Relaxed structures from a DFT study of Rh(acac)(cod) adsorbed on Rh(111)

They can include metastable forms and reference structures, such as a clean host or a free molecule. Learned potentials proposed many of the starting structures, and made any amorphous part.

A slab (C13H19O2Rh101), relaxed in rev-vdW-DF2 with the first 50 atoms held:
135
Lattice="13.4753 0 0 -6.7377 11.67 0 0 0 25" pbc="T T F"
Rh 0 1.556 6
Rh 2.695 1.556 6
Rh 5.39 1.556 6
Rh 8.085 1.556 6
Rh 10.78 1.556 6
Rh -1.347 3.89 6
Rh 1.348 3.89 6
Rh 4.043 3.89 6
Rh 6.738 3.89 6
Rh 9.433 3.89 6
Rh -2.695 6.224 6
Rh 0 6.224 6
Rh 2.695 6.224 6
Rh 5.39 6.224 6
Rh 8.085 6.224 6
Rh -4.043 8.558 6
Rh -1.347 8.558 6
Rh 1.348 8.558 6
Rh 4.043 8.558 6
Rh 6.738 8.558 6
Rh -5.39 10.892 6
Rh -2.695 10.892 6
Rh 0 10.892 6
Rh 2.695 10.892 6
Rh 5.39 10.892 6
Rh 1.348 0.778 8.2
Rh 4.043 0.778 8.2
Rh 6.738 0.778 8.2
Rh 9.433 0.778 8.2
Rh 12.128 0.778 8.2
Rh 0 3.112 8.2
Rh 2.695 3.112 8.2
Rh 5.39 3.112 8.2
Rh 8.085 3.112 8.2
Rh 10.78 3.112 8.2
Rh -1.347 5.446 8.2
Rh 1.348 5.446 8.2
Rh 4.043 5.446 8.2
Rh 6.738 5.446 8.2
Rh 9.433 5.446 8.2
Rh -2.695 7.78 8.2
Rh 0 7.78 8.2
Rh 2.695 7.78 8.2
Rh 5.39 7.78 8.2
Rh 8.085 7.78 8.2
Rh -4.043 10.114 8.2
Rh -1.347 10.114 8.2
Rh 1.348 10.114 8.2
Rh 4.043 10.114 8.2
Rh 6.738 10.114 8.2
Rh 2.692 4.67 10.348
Rh -1.342 2.338 10.359
Rh 1.346 2.339 10.362
Rh 4.042 2.332 10.356
Rh 6.737 2.333 10.354
Rh 9.436 2.336 10.357
Rh -2.689 4.672 10.36
Rh 0.003 4.686 10.376
Rh 5.389 4.674 10.361
Rh 8.087 4.67 10.357
Rh -4.039 7.002 10.363
Rh -1.337 7.002 10.365
Rh 1.341 7.009 10.369
Rh 4.019 7.001 10.402
Rh 6.724 6.996 10.369
Rh -2.688 9.328 10.363
Rh 0.011 9.329 10.374
Rh 2.681 9.331 10.375
Rh 5.358 9.315 10.395
Rh 8.077 9.327 10.358
Rh -4.044 11.662 10.354
Rh -1.348 11.664 10.354
Rh 1.346 11.667 10.353
Rh 4.04 11.666 10.357
Rh 6.733 11.661 10.356
Rh 0.001 1.541 12.529
Rh 2.7 1.531 12.527
Rh 5.395 1.545 12.528
Rh 8.089 1.566 12.523
Rh 10.794 1.569 12.53
Rh 1.352 3.837 12.522
Rh 4.066 3.846 12.518
Rh -1.347 3.889 12.532
Rh 6.755 3.878 12.515
Rh 9.442 3.89 12.528
Rh 2.714 6.141 12.526
Rh -2.677 6.217 12.533
Rh 8.102 6.221 12.532
Rh -4.04 8.557 12.532
Rh -1.364 8.564 12.521
Rh 6.753 8.561 12.527
Rh -5.386 10.885 12.529
Rh -2.697 10.89 12.529
Rh -0.011 10.912 12.519
Rh 2.709 10.944 12.514
Rh 5.399 10.899 12.53
Rh 5.406 6.21 12.568
Rh 4.044 8.557 12.608
Rh 0.035 6.225 12.671
Rh 1.337 8.615 12.682
O 2.14 5.758 14.496
C 0.921 6.417 14.621
C 0.979 7.887 14.697
O 3.432 8.382 14.658
C 2.121 8.77 14.717
H 4.638 3.833 14.844
H 7.519 6.091 14.769
H 2.668 10.854 14.977
H 6.186 8.019 15.142
H 0.068 8.336 15.108
H 6.92 3.944 15.225
Rh 4.013 6.452 15.223
H -0.084 4.66 15.381
C 1.977 10.105 15.411
H 0.951 10.494 15.352
C 4.909 4.547 15.643
C 0.017 5.727 15.626
H -0.983 6.182 15.64
C 6.995 6.045 15.751
C 5.957 7.141 15.765
C 6.402 4.63 15.923
H 2.917 4.348 16.367
H 7.777 6.244 16.508
H 2.26 9.984 16.473
C 3.882 4.828 16.568
H 0.463 5.816 16.636
C 5.062 7.32 16.846
H 6.604 4.24 16.936
H 4.61 8.311 16.967
C 4.058 5.317 17.987
C 5.102 6.439 18.084
H 6.111 6.016 18.203
H 3.083 5.694 18.335
H 4.316 4.471 18.653
H 4.912 7.05 18.979

A slab (C13H19O2Rh101), relaxed in rev-vdW-DF2 with the first 50 atoms held:
135
Lattice="13.4753 0 0 -6.7377 11.67 0 0 0 25" pbc="T T F"
Rh 0 1.556 6
Rh 2.695 1.556 6
Rh 5.39 1.556 6
Rh 8.085 1.556 6
Rh 10.78 1.556 6
Rh -1.347 3.89 6
Rh 1.348 3.89 6
Rh 4.043 3.89 6
Rh 6.738 3.89 6
Rh 9.433 3.89 6
Rh -2.695 6.224 6
Rh 0 6.224 6
Rh 2.695 6.224 6
Rh 5.39 6.224 6
Rh 8.085 6.224 6
Rh -4.043 8.558 6
Rh -1.347 8.558 6
Rh 1.348 8.558 6
Rh 4.043 8.558 6
Rh 6.738 8.558 6
Rh -5.39 10.892 6
Rh -2.695 10.892 6
Rh 0 10.892 6
Rh 2.695 10.892 6
Rh 5.39 10.892 6
Rh 1.348 0.778 8.2
Rh 4.043 0.778 8.2
Rh 6.738 0.778 8.2
Rh 9.433 0.778 8.2
Rh 12.128 0.778 8.2
Rh 0 3.112 8.2
Rh 2.695 3.112 8.2
Rh 5.39 3.112 8.2
Rh 8.085 3.112 8.2
Rh 10.78 3.112 8.2
Rh -1.347 5.446 8.2
Rh 1.348 5.446 8.2
Rh 4.043 5.446 8.2
Rh 6.738 5.446 8.2
Rh 9.433 5.446 8.2
Rh -2.695 7.78 8.2
Rh 0 7.78 8.2
Rh 2.695 7.78 8.2
Rh 5.39 7.78 8.2
Rh 8.085 7.78 8.2
Rh -4.043 10.114 8.2
Rh -1.347 10.114 8.2
Rh 1.348 10.114 8.2
Rh 4.043 10.114 8.2
Rh 6.738 10.114 8.2
Rh 8.086 0.001 10.356
Rh 13.453 0 10.361
Rh 1.348 2.325 10.359
Rh 4.047 2.326 10.359
Rh 6.731 2.327 10.369
Rh 9.437 2.33 10.358
Rh 12.129 2.33 10.357
Rh -2.696 4.673 10.356
Rh 0 4.666 10.36
Rh 2.698 4.664 10.357
Rh 5.395 4.667 10.356
Rh 8.088 4.677 10.358
Rh -4.044 7.021 10.38
Rh -1.351 7.005 10.359
Rh 1.349 7 10.353
Rh 4.047 7.002 10.354
Rh 6.74 7.023 10.389
Rh -5.391 9.343 10.36
Rh -2.699 9.346 10.375
Rh -0.001 9.337 10.351
Rh 2.703 9.336 10.351
Rh 5.412 9.331 10.401
Rh -4.037 11.662 10.361
Rh -1.366 11.656 10.385
Rh 4.058 11.661 10.38
Rh 0.005 1.57 12.522
Rh 2.698 1.582 12.524
Rh 5.414 1.555 12.543
Rh 8.104 1.56 12.528
Rh 10.783 1.561 12.528
Rh -1.345 3.896 12.53
Rh 1.347 3.889 12.528
Rh 4.05 3.89 12.529
Rh 6.749 3.888 12.532
Rh 9.44 3.886 12.53
Rh -2.69 6.215 12.528
Rh 0.003 6.217 12.527
Rh 2.69 6.208 12.524
Rh 5.383 6.187 12.52
Rh 8.104 6.209 12.528
Rh -1.329 8.543 12.521
Rh 1.356 8.546 12.521
Rh 4.002 8.536 12.508
Rh -5.379 10.93 12.475
Rh 0.036 10.877 12.512
Rh 2.693 10.889 12.521
Rh -4.016 8.591 12.566
Rh 6.732 8.519 12.702
Rh 5.405 10.897 12.654
Rh -2.683 10.896 12.792
H 5.283 0.843 14.518
H -1.325 8.581 14.656
O 7.355 8.7 14.747
Rh -4.508 10.22 14.747
C -2.029 11.549 14.702
C 6.054 8.947 14.783
C 5.492 10.316 14.755
H 2.932 1.055 14.855
H 4.421 10.317 14.996
H -0.128 10.545 14.968
H 5.601 6.878 15.227
H 4.162 7.95 15.2
C 3.404 0.162 15.325
H 11.094 0.943 15.423
H -3.421 7.871 15.443
C 6.183 11.432 15.377
C 5.228 7.884 15.47
C -1.126 10.583 15.454
C -1.642 9.139 15.576
O -6.056 11.481 15.621
H -0.864 1.866 15.686
C -3.118 8.877 15.764
C 12.092 0.918 15.883
H -1.087 8.631 16.39
H -0.941 11.013 16.458
H 5.317 8.038 16.563
C -3.925 9.5 16.736
C 3.302 0.303 16.851
H 11.984 0.812 16.976
H 2.351 0.811 17.059
H -4.801 8.948 17.091
H 4.108 0.975 17.205
C -3.418 10.63 17.607
H -2.4 10.389 17.958
H -4.042 10.709 18.509

A slab (C13H19O2Rh101), relaxed in rev-vdW-DF2 with the first 50 atoms held:
135
Lattice="13.4753 0 0 -6.7377 11.67 0 0 0 25" pbc="T T F"
Rh 0 1.556 6
Rh 2.695 1.556 6
Rh 5.39 1.556 6
Rh 8.085 1.556 6
Rh 10.78 1.556 6
Rh -1.347 3.89 6
Rh 1.348 3.89 6
Rh 4.043 3.89 6
Rh 6.738 3.89 6
Rh 9.433 3.89 6
Rh -2.695 6.224 6
Rh 0 6.224 6
Rh 2.695 6.224 6
Rh 5.39 6.224 6
Rh 8.085 6.224 6
Rh -4.043 8.558 6
Rh -1.347 8.558 6
Rh 1.348 8.558 6
Rh 4.043 8.558 6
Rh 6.738 8.558 6
Rh -5.39 10.892 6
Rh -2.695 10.892 6
Rh 0 10.892 6
Rh 2.695 10.892 6
Rh 5.39 10.892 6
Rh 1.348 0.778 8.2
Rh 4.043 0.778 8.2
Rh 6.738 0.778 8.2
Rh 9.433 0.778 8.2
Rh 12.128 0.778 8.2
Rh 0 3.112 8.2
Rh 2.695 3.112 8.2
Rh 5.39 3.112 8.2
Rh 8.085 3.112 8.2
Rh 10.78 3.112 8.2
Rh -1.347 5.446 8.2
Rh 1.348 5.446 8.2
Rh 4.043 5.446 8.2
Rh 6.738 5.446 8.2
Rh 9.433 5.446 8.2
Rh -2.695 7.78 8.2
Rh 0 7.78 8.2
Rh 2.695 7.78 8.2
Rh 5.39 7.78 8.2
Rh 8.085 7.78 8.2
Rh -4.043 10.114 8.2
Rh -1.347 10.114 8.2
Rh 1.348 10.114 8.2
Rh 4.043 10.114 8.2
Rh 6.738 10.114 8.2
Rh 6.742 2.332 10.349
Rh 8.09 0.005 10.356
Rh 10.777 0.007 10.356
Rh 1.345 2.333 10.356
Rh 4.043 2.333 10.357
Rh 12.123 2.34 10.354
Rh 9.433 2.362 10.395
Rh -2.703 4.693 10.412
Rh -0.007 4.668 10.354
Rh 2.694 4.669 10.353
Rh 5.394 4.666 10.352
Rh 8.096 4.66 10.367
Rh -1.361 6.997 10.376
Rh 1.346 7.002 10.354
Rh 4.047 7.004 10.353
Rh 6.749 6.993 10.377
Rh 9.42 6.989 10.389
Rh -2.706 9.323 10.363
Rh -0.002 9.333 10.354
Rh 2.697 9.34 10.355
Rh 5.397 9.331 10.368
Rh 8.084 9.328 10.362
Rh -4.043 11.668 10.354
Rh -1.346 11.665 10.35
Rh 6.736 11.667 10.357
Rh 5.384 1.539 12.522
Rh 8.08 1.532 12.527
Rh 10.785 1.539 12.529
Rh 0.007 1.552 12.526
Rh 2.699 1.558 12.523
Rh -1.315 3.851 12.51
Rh 1.361 3.883 12.521
Rh 4.035 3.886 12.524
Rh 6.695 3.855 12.5
Rh 0.042 6.234 12.51
Rh 2.7 6.223 12.527
Rh 5.364 6.224 12.515
Rh -4.05 8.585 12.548
Rh -1.321 8.582 12.52
Rh 1.36 8.563 12.526
Rh 4.035 8.559 12.527
Rh -5.385 10.902 12.523
Rh -2.684 10.894 12.519
Rh 0.005 10.892 12.528
Rh 2.698 10.887 12.529
Rh 5.386 10.898 12.529
Rh 8.047 6.208 12.564
Rh 6.732 8.568 12.553
Rh -2.624 6.247 12.71
Rh 9.416 3.872 12.757
O 7.961 5.642 14.592
C 8.623 4.459 14.745
C -2.483 5.504 14.746
H -4.962 10.986 14.696
C 10.053 4.372 14.769
O -2.88 6.785 14.805
H 6.108 8.394 14.758
H 6.787 3.363 15.08
H -0.714 4.29 15.13
H -0.421 6.06 15.099
H 10.466 3.46 15.213
Rh 8.693 7.524 15.223
H -3.085 9.607 15.203
H 6.32 10.652 15.332
C -1.136 5.273 15.39
H 8.271 2.445 15.474
C 7.804 3.439 15.499
C 6.826 8.585 15.581
C -5.028 10.532 15.715
C -4.002 9.426 15.784
C 7.009 10.046 15.947
H 6.462 6.587 16.244
H -4.762 11.36 16.401
H -1.269 5.32 16.488
C 6.999 7.514 16.482
H 7.711 3.769 16.55
C -3.913 8.52 16.871
H -2.947 8.027 17.026
H 6.704 10.198 16.995
C 7.444 7.64 17.922
C -4.827 8.584 18.086
H -5.163 9.62 18.242
H 7.723 6.633 18.273
H 6.595 7.963 18.556
H -4.26 8.304 18.986

A slab (C13H19O2Rh101), relaxed in rev-vdW-DF2 with the first 50 atoms held:
135
Lattice="13.4753 0 0 -6.7377 11.67 0 0 0 25" pbc="T T F"
Rh 0 1.556 6
Rh 2.695 1.556 6
Rh 5.39 1.556 6
Rh 8.085 1.556 6
Rh 10.78 1.556 6
Rh -1.347 3.89 6
Rh 1.348 3.89 6
Rh 4.043 3.89 6
Rh 6.738 3.89 6
Rh 9.433 3.89 6
Rh -2.695 6.224 6
Rh 0 6.224 6
Rh 2.695 6.224 6
Rh 5.39 6.224 6
Rh 8.085 6.224 6
Rh -4.043 8.558 6
Rh -1.347 8.558 6
Rh 1.348 8.558 6
Rh 4.043 8.558 6
Rh 6.738 8.558 6
Rh -5.39 10.892 6
Rh -2.695 10.892 6
Rh 0 10.892 6
Rh 2.695 10.892 6
Rh 5.39 10.892 6
Rh 1.348 0.778 8.2
Rh 4.043 0.778 8.2
Rh 6.738 0.778 8.2
Rh 9.433 0.778 8.2
Rh 12.128 0.778 8.2
Rh 0 3.112 8.2
Rh 2.695 3.112 8.2
Rh 5.39 3.112 8.2
Rh 8.085 3.112 8.2
Rh 10.78 3.112 8.2
Rh -1.347 5.446 8.2
Rh 1.348 5.446 8.2
Rh 4.043 5.446 8.2
Rh 6.738 5.446 8.2
Rh 9.433 5.446 8.2
Rh -2.695 7.78 8.2
Rh 0 7.78 8.2
Rh 2.695 7.78 8.2
Rh 5.39 7.78 8.2
Rh 8.085 7.78 8.2
Rh -4.043 10.114 8.2
Rh -1.347 10.114 8.2
Rh 1.348 10.114 8.2
Rh 4.043 10.114 8.2
Rh 6.738 10.114 8.2
Rh 2.697 0 10.356
Rh 5.394 0.004 10.359
Rh 8.083 0.008 10.357
Rh 10.777 0.002 10.352
Rh 13.473 0 10.352
Rh -1.351 2.337 10.365
Rh 1.347 2.335 10.354
Rh 4.047 2.337 10.356
Rh 9.431 2.348 10.37
Rh 6.741 2.354 10.376
Rh -0.01 4.661 10.371
Rh 2.699 4.669 10.356
Rh 5.401 4.667 10.359
Rh 8.086 4.67 10.369
Rh 10.774 4.659 10.422
Rh -1.361 6.991 10.365
Rh 1.34 6.997 10.357
Rh 4.05 6.996 10.364
Rh 6.742 6.997 10.36
Rh 9.416 6.985 10.397
Rh -2.699 9.33 10.355
Rh -0.003 9.334 10.355
Rh 2.693 9.334 10.352
Rh 5.389 9.333 10.355
Rh 8.086 9.332 10.352
Rh 0.019 1.534 12.515
Rh 5.384 1.548 12.53
Rh 8.083 1.512 12.522
Rh 10.776 1.518 12.512
Rh 2.701 1.552 12.528
Rh 1.372 3.887 12.517
Rh 4.045 3.877 12.524
Rh 0.011 6.239 12.532
Rh 2.694 6.223 12.525
Rh 5.352 6.234 12.515
Rh -4.029 8.592 12.52
Rh -1.344 8.565 12.529
Rh 1.35 8.559 12.524
Rh 4.031 8.562 12.527
Rh 6.72 8.591 12.514
Rh -5.387 10.902 12.521
Rh -2.689 10.898 12.529
Rh -0.003 10.88 12.527
Rh 2.696 10.876 12.526
Rh 5.385 10.893 12.527
Rh -1.347 3.889 12.605
Rh 6.76 3.86 12.639
Rh 9.436 3.864 12.6
Rh -2.684 6.253 12.567
Rh 8.047 6.291 12.656
H -0.933 2.87 14.248
O 8.858 3.7 14.592
C 7.546 4.096 14.642
C 7.26 5.537 14.583
H 6.206 5.779 14.79
H 0.337 6.199 14.766
H 0.986 3.984 14.934
C 8.152 6.631 14.922
H 6.537 8.103 14.976
C -1.111 3.572 15.127
Rh 10.622 4.914 15.148
O 9.41 6.527 15.252
H 8.188 8.764 15.252
H 6.854 2.192 15.39
C 7.522 7.908 15.435
H 10.687 2.297 15.5
C 6.735 3.262 15.611
H 5.667 3.517 15.565
C 0.159 4.227 15.637
C 0.02 5.748 15.739
H -1.635 7.206 15.673
C 11.309 3.091 15.94
C -1.395 6.188 16.006
H 0.719 6.173 16.485
H 7.379 7.813 16.527
H 7.102 3.451 16.638
H 0.449 3.774 16.6
C -2.208 5.641 17.038
H -3.033 6.267 17.392
C 11.271 3.162 17.45
H 10.233 2.962 17.762
H 11.885 2.347 17.882
C -1.767 4.537 17.983
H -0.678 4.574 18.127
H -2.216 4.705 18.973
